Relaxed surfaces of Ti6CSe2 (C2/m)

Miller indices refer to the conventional cell with roughly a = 10.2 Å, b = 3.3 Å, c = 8.0 Å, beta = 90.5°. A slab's termination, or an adsorbate's site, needn't be the most stable one. Unless it was free, the lattice is the bulk crystal's, which may come from another functional.

A (100) slab (3 C, 6 Se and 18 Ti atoms), relaxed in r2SCAN with the first 9 atoms held:
27
Lattice="3.2994 0 0 0 7.9267 0 0 0 28.8956" pbc="T T F"
Se 1.65 2.006 12.45
Se 0 5.978 12.49
Ti 0 3.572 13.594
Ti 0 0.401 13.694
Ti 1.65 5.904 14.556
C 1.65 0.058 15.02
Ti 1.65 2.138 15.484
Ti 0 7.642 16.346
Ti 0 4.471 16.446
Se 0 2.046 7.512
Se 1.65 5.979 7.498
Ti 1.65 3.678 8.524
Ti 1.65 0.336 8.611
Ti 0 5.838 9.483
C 0 0.002 9.909
Ti 0 2.116 10.339
Ti 1.65 7.616 11.253
Ti 1.65 4.399 11.372
Se 0 2.041 17.569
Se 1.65 6.043 17.586
Ti 1.65 3.644 18.674
Ti 1.65 0.429 18.838
Ti 0 5.906 19.695
C 0 0.115 20.239
Ti 0 2.264 20.447
Ti 1.65 4.436 21.414
Ti 1.65 7.555 21.379

A (40-1) slab (5 C, 10 Se and 30 Ti atoms), relaxed in r2SCAN:
45
Lattice="3.2994 0 0 1.6497 16.5982 0 0 0 26.7549" pbc="T T F"
Ti 3.299 2.417 7.567
Ti 3.299 16.395 7.617
Se 3.299 7.794 7.956
Ti 3.299 5.292 8.423
C 1.65 1.641 8.555
Ti 1.65 14.358 8.814
Se 1.65 11.7 9.075
Ti 3.299 0.848 9.732
Ti 1.65 3.443 9.726
Ti 3.299 9.706 9.672
Ti 1.65 7.129 9.827
Se 3.299 15.532 10.325
Ti 3.299 12.907 10.619
C 1.65 9.014 10.826
Ti 3.299 5.3 11.347
Se 3.299 2.691 11.66
Ti 1.65 10.901 11.841
Ti 3.299 8.325 12.023
Ti 1.65 14.791 12.244
Ti 1.65 0.765 12.257
Se 1.65 6.458 12.926
Ti 1.65 3.822 13.24
C 0 0 13.377
Ti 3.299 12.777 13.515
Se 3.299 10.141 13.829
Ti 3.299 1.807 14.511
Ti 3.299 15.833 14.498
Ti 1.65 8.273 14.732
Ti 3.299 5.698 14.914
Se 1.65 13.907 15.095
Ti 1.65 11.298 15.408
C 3.299 7.584 15.929
Ti 1.65 3.691 16.136
Se 1.65 1.066 16.43
Ti 3.299 9.469 16.928
Ti 3.299 13.155 17.029
Ti 1.65 15.751 17.023
Ti 1.65 6.893 17.083
Se 3.299 4.898 17.68
Ti 3.299 2.24 17.94
C 3.299 14.958 18.2
Ti 1.65 11.306 18.331
Se 1.65 8.804 18.799
Ti 1.65 0.203 19.138
Ti 1.65 14.181 19.188
